Relaxed surfaces of AlIn4As5 (C2)

Miller indices refer to the conventional cell with roughly a = 13.4 Å, b = 6.0 Å, c = 13.4 Å, beta = 90.2°. A slab's termination, or an adsorbate's site, needn't be the most stable one. Unless it was free, the lattice is the bulk crystal's, which may come from another functional.

A (211) slab (10 Al, 50 As and 40 In atoms), relaxed in r2SCAN with the first 20 atoms held:
100
Lattice="14.7583 0 0 -4.8898 17.3608 0 0 0 23.0905" pbc="T T F"
As 2.975 5.987 11.422
Al 0.643 1.747 11.549
In 7.994 1.708 11.517
As 5.501 2.548 11.5
As 13.083 2.593 11.516
In 5.491 5.173 11.501
In 13.015 5.245 11.549
As 10.52 6.085 11.501
In 2.978 8.625 11.494
In 10.577 8.718 11.545
As 0.456 9.449 11.547
As 8.071 9.536 11.504
In 0.533 12.108 11.502
In 8.07 12.162 11.527
As 5.567 12.996 11.499
Al -1.864 15.621 11.52
In 5.571 15.621 11.504
As 3.071 16.444 11.48
As -4.135 16.619 11.545
As -1.91 13.134 11.669
As 12.872 2.505 6.941
As 10.413 5.963 6.943
As 7.918 9.429 6.949
As 5.389 12.9 6.939
As 5.298 2.431 6.992
As -4.177 16.323 7.019
As 2.909 16.358 6.97
As -1.813 13.021 7.12
As 2.732 5.87 7.168
As 0.315 9.562 7.26
In 0.385 1.47 7.72
In 7.624 1.487 7.71
In 5.095 4.922 7.735
In 12.719 5 7.706
In 10.224 8.452 7.68
In 7.694 11.922 7.658
In 5.225 15.389 7.688
In 2.597 8.408 7.786
Al -2.108 15.331 7.826
Al 0.219 11.921 7.86
In 4.223 1.72 9.322
In 11.815 1.784 9.283
In 9.313 5.245 9.26
In 6.845 8.694 9.275
In 4.345 12.15 9.271
As 1.816 12.965 9.339
In 1.815 15.609 9.278
In 9.411 15.675 9.33
As 9.293 2.608 9.379
Al 1.814 5.21 9.361
As 6.793 6.06 9.357
As -0.461 6.203 9.424
Al -0.575 8.704 9.392
As 4.328 9.522 9.382
As 11.865 9.539 9.399
In -2.951 12.192 9.379
As 9.313 13.036 9.371
As 6.888 16.504 9.368
As -0.709 16.418 9.476
As 1.776 2.719 9.562
As -0.645 16.447 13.509
As 1.751 2.567 13.601
As 6.812 6.041 13.642
As 4.333 9.496 13.616
As 11.863 9.715 13.645
As 1.872 12.98 13.626
As 9.415 13.041 13.648
In 4.272 1.716 13.715
In 11.802 1.791 13.729
As 9.281 2.577 13.663
In 1.82 5.218 13.713
In 9.331 5.21 13.727
As -0.634 6.241 13.735
Al -0.616 8.735 13.7
In 6.856 8.677 13.729
In 4.375 12.132 13.736
Al -3.01 12.218 13.729
In 1.863 15.612 13.712
In 9.341 15.712 13.731
As 6.832 16.507 13.657
Al 0.253 1.586 15.232
Al 12.663 5.008 15.224
In 7.638 1.446 15.348
In 5.182 4.924 15.342
In 2.682 8.393 15.3
In 10.289 8.436 15.312
In 0.175 11.891 15.273
In 7.784 11.889 15.338
In -2.264 15.449 15.302
In 5.225 15.339 15.355
As 12.967 2.697 15.942
As 0.336 9.364 15.884
As -2.136 12.909 15.934
As 10.546 5.92 15.987
As 7.965 9.386 16.046
As -4.47 16.654 16.044
As 5.328 2.423 16.055
As 2.884 5.91 16.054
As 5.464 12.845 16.06
As 2.911 16.312 16.059

A (30-1) slab (10 Al, 50 As and 40 In atoms), relaxed in r2SCAN:
100
Lattice="6.0169 0 0 0 42.5851 0 0 0 23.1195" pbc="T T F"
As 4.587 12.773 6.943
As 4.554 21.268 6.92
As 4.57 25.65 6.933
As 4.563 8.412 6.972
As 4.58 38.314 7.039
As 4.544 4.028 7.131
As 4.765 17 7.149
As 4.475 33.895 7.116
As 4.551 0.128 7.16
As 4.666 29.988 7.301
In 3.319 23.459 7.624
In 3.316 10.604 7.663
In 3.33 19.105 7.73
In 3.309 6.251 7.753
In 3.339 14.91 7.761
In 3.336 27.794 7.772
In 3.303 36.144 7.761
In 3.323 40.487 7.782
Al 3.352 2.082 7.935
Al 3.346 31.916 7.937
In 5.857 21.254 9.242
In 5.835 8.49 9.309
In 5.871 12.839 9.281
Al 5.894 16.984 9.344
As 1.351 23.43 9.333
In 5.864 25.606 9.261
In 5.874 4.128 9.439
As 1.324 6.327 9.447
As 1.341 10.653 9.37
As 1.286 19.03 9.366
As 1.313 27.811 9.419
Al 5.924 29.848 9.414
As 1.422 31.81 9.412
In 5.877 33.958 9.377
In 5.833 38.31 9.389
In 5.884 0.053 9.464
As 1.387 15.005 9.508
As 1.331 36.151 9.465
As 1.352 40.457 9.488
As 1.563 2.09 9.579
As 4.445 16.899 11.393
In 2.868 10.677 11.528
As 4.347 12.894 11.476
Al 2.918 14.925 11.468
In 2.888 19.073 11.478
As 4.4 21.253 11.482
In 2.866 23.414 11.501
As 4.426 25.557 11.5
In 2.936 27.739 11.523
As 4.347 4.115 11.644
In 2.868 6.332 11.591
As 4.4 8.505 11.56
As 4.641 29.797 11.56
In 2.936 31.856 11.596
As 4.426 34.038 11.619
In 2.866 36.18 11.619
As 4.4 38.342 11.638
In 2.888 40.521 11.641
As 4.445 0.11 11.726
Al 2.918 2.084 11.651
As 1.563 14.92 13.54
As 1.387 2.005 13.612
As 1.352 19.138 13.631
As 1.341 6.356 13.749
As 1.324 10.682 13.673
In 5.874 12.881 13.68
In 5.884 16.957 13.656
In 5.833 21.285 13.73
As 1.331 23.444 13.655
In 5.877 25.636 13.742
As 1.422 27.784 13.708
Al 5.924 29.747 13.706
As 1.313 31.784 13.701
Al 5.894 0.026 13.776
In 5.871 4.17 13.839
In 5.835 8.519 13.811
As 1.351 36.165 13.786
As 1.286 40.564 13.754
In 5.864 33.988 13.859
In 5.857 38.34 13.878
Al 3.352 14.927 15.185
Al 3.346 27.678 15.183
In 3.323 19.108 15.337
In 3.336 31.801 15.347
In 3.339 2.1 15.358
In 3.309 10.758 15.367
In 3.303 23.45 15.359
In 3.33 40.489 15.389
In 3.316 6.405 15.456
In 3.319 36.136 15.496
As 4.666 29.607 15.818
As 4.765 0.009 15.97
As 4.544 12.982 15.988
As 4.551 16.881 15.959
As 4.475 25.699 16.004
As 4.563 8.597 16.148
As 4.58 21.28 16.081
As 4.587 4.236 16.177
As 4.57 33.945 16.187
As 4.554 38.327 16.2

A (11-2) slab (6 Al, 30 As and 24 In atoms), relaxed in r2SCAN with the first 20 atoms held:
60
Lattice="7.3604 0 0 2.4255 17.3799 0 0 0 25.2942" pbc="T T F"
As 3.068 16.581 11.428
In 5.5 0.079 11.507
As 5.508 13.045 11.512
In 3.038 13.937 11.529
Al 3.048 3.452 11.612
As 3.086 5.92 11.618
As 7.979 9.494 11.58
In 5.52 10.414 11.573
As 5.429 2.724 11.723
In 7.98 6.858 11.656
In 1.821 0.079 13.62
As 1.739 2.731 13.591
As 6.707 16.52 13.644
Al 6.735 3.51 13.694
As 4.311 9.501 13.725
In 1.834 10.371 13.737
As 1.83 13.009 13.682
In 6.717 13.889 13.685
In 4.293 6.869 13.782
As 6.802 5.983 13.866
As 3.231 6.092 7.026
As 8.1 9.641 6.969
As 5.617 13.179 6.957
As 5.715 2.563 7.155
As 3.094 16.801 7.293
In 8.306 7.147 7.718
In 5.807 10.667 7.688
In 3.418 3.616 7.825
In 3.374 14.238 7.756
Al 5.846 0.284 7.927
In 1.758 10.363 9.322
In 6.668 13.949 9.282
As 6.598 16.613 9.342
Al 1.804 0.045 9.391
In 4.24 6.849 9.376
As 4.249 9.5 9.431
As 9.126 13.014 9.398
In 6.733 3.389 9.47
As 6.744 6.023 9.475
As 1.884 2.509 9.64
As 5.514 2.638 15.665
In 2.999 3.496 15.848
As 7.944 9.379 15.842
As 5.496 12.96 15.85
As 3.029 16.491 15.774
Al 7.906 6.912 15.924
In 3.01 13.842 15.926
In 7.903 17.374 15.871
As 2.928 6.15 15.955
In 5.487 10.314 15.973
In 7.06 3.778 17.433
Al 4.582 7.192 17.402
In 2.169 0.257 17.512
In 2.169 10.542 17.566
In 7.085 14.13 17.556
As 6.761 6.305 18.021
As 1.981 2.763 18.203
As 6.901 16.65 18.23
As 4.434 9.452 18.258
As 1.998 13.061 18.265

A (103) slab (10 Al, 50 As and 40 In atoms), relaxed in r2SCAN with the first 20 atoms held:
100
Lattice="6.0169 0 0 0 42.515 0 0 0 23.1416" pbc="T T F"
As 4.443 8.576 11.428
As 4.551 12.918 11.434
As 4.476 0.047 11.525
In 6.011 2.178 11.518
As 4.488 4.316 11.53
In 0.002 6.459 11.463
In 0.01 10.703 11.474
Al 0.023 14.914 11.533
As 4.726 17.031 11.571
Al 0.023 19.147 11.609
As 4.488 29.745 11.612
In 6.011 31.884 11.623
As 4.476 34.014 11.617
In 6.006 36.148 11.573
As 4.486 38.288 11.571
In 6.006 40.428 11.569
As 4.551 21.143 11.707
In 0.01 23.358 11.667
As 4.443 25.485 11.713
In 0.002 27.602 11.679
As 4.449 0.316 7.014
As 4.306 29.76 7.005
As 4.311 34.061 6.99
As 4.325 38.401 6.962
As 4.591 4.379 7.111
As 4.301 16.945 7.072
As 4.267 21.199 7.083
As 4.289 25.479 7.056
As 4.238 12.714 7.231
As 4.367 8.398 7.258
In 5.597 31.911 7.723
In 5.598 36.229 7.677
In 5.612 40.572 7.673
Al 5.638 2.296 7.796
In 5.588 19.08 7.809
In 5.581 23.336 7.773
In 5.592 27.621 7.758
Al 5.643 6.432 7.882
In 5.633 10.601 7.874
In 5.61 14.833 7.857
In 3.053 0.135 9.269
As 1.49 2.258 9.326
In 3.059 4.388 9.28
As 1.574 6.58 9.318
Al 3.069 8.567 9.346
In 3.062 34.039 9.342
In 3.06 38.337 9.305
As 1.732 10.667 9.427
Al 3.071 12.771 9.408
In 3.071 16.957 9.445
In 3.06 25.476 9.417
In 3.056 29.746 9.357
As 1.526 36.188 9.417
As 1.541 40.489 9.408
In 3.066 21.189 9.464
As 1.515 23.336 9.498
As 1.509 27.61 9.504
As 1.524 31.895 9.464
As 1.567 14.76 9.584
As 1.468 19.082 9.604
As 1.468 14.979 13.537
As 1.509 6.451 13.638
As 1.515 10.725 13.643
As 1.567 19.301 13.558
As 1.524 2.166 13.677
In 3.06 8.586 13.724
In 3.066 12.872 13.678
In 3.071 17.104 13.697
Al 3.071 21.29 13.734
As 1.732 23.394 13.714
As 1.541 36.087 13.733
As 1.526 40.389 13.725
In 3.062 0.022 13.799
In 3.056 4.316 13.785
Al 3.069 25.494 13.795
As 1.574 27.481 13.823
As 1.49 31.804 13.815
In 3.06 38.239 13.837
In 3.059 29.674 13.861
In 3.053 33.926 13.873
In 5.588 14.981 15.333
In 5.61 19.228 15.284
In 5.633 23.461 15.267
Al 5.643 27.63 15.26
Al 5.638 31.765 15.345
In 5.597 2.15 15.418
In 5.592 6.44 15.384
In 5.581 10.725 15.368
In 5.612 36.004 15.468
In 5.598 40.347 15.464
As 4.238 21.348 15.911
As 4.367 25.663 15.884
As 4.591 29.682 16.03
As 4.306 4.302 16.136
As 4.289 8.582 16.085
As 4.267 12.862 16.059
As 4.301 17.117 16.07
As 4.449 33.746 16.127
As 4.311 0 16.151
As 4.325 38.175 16.179
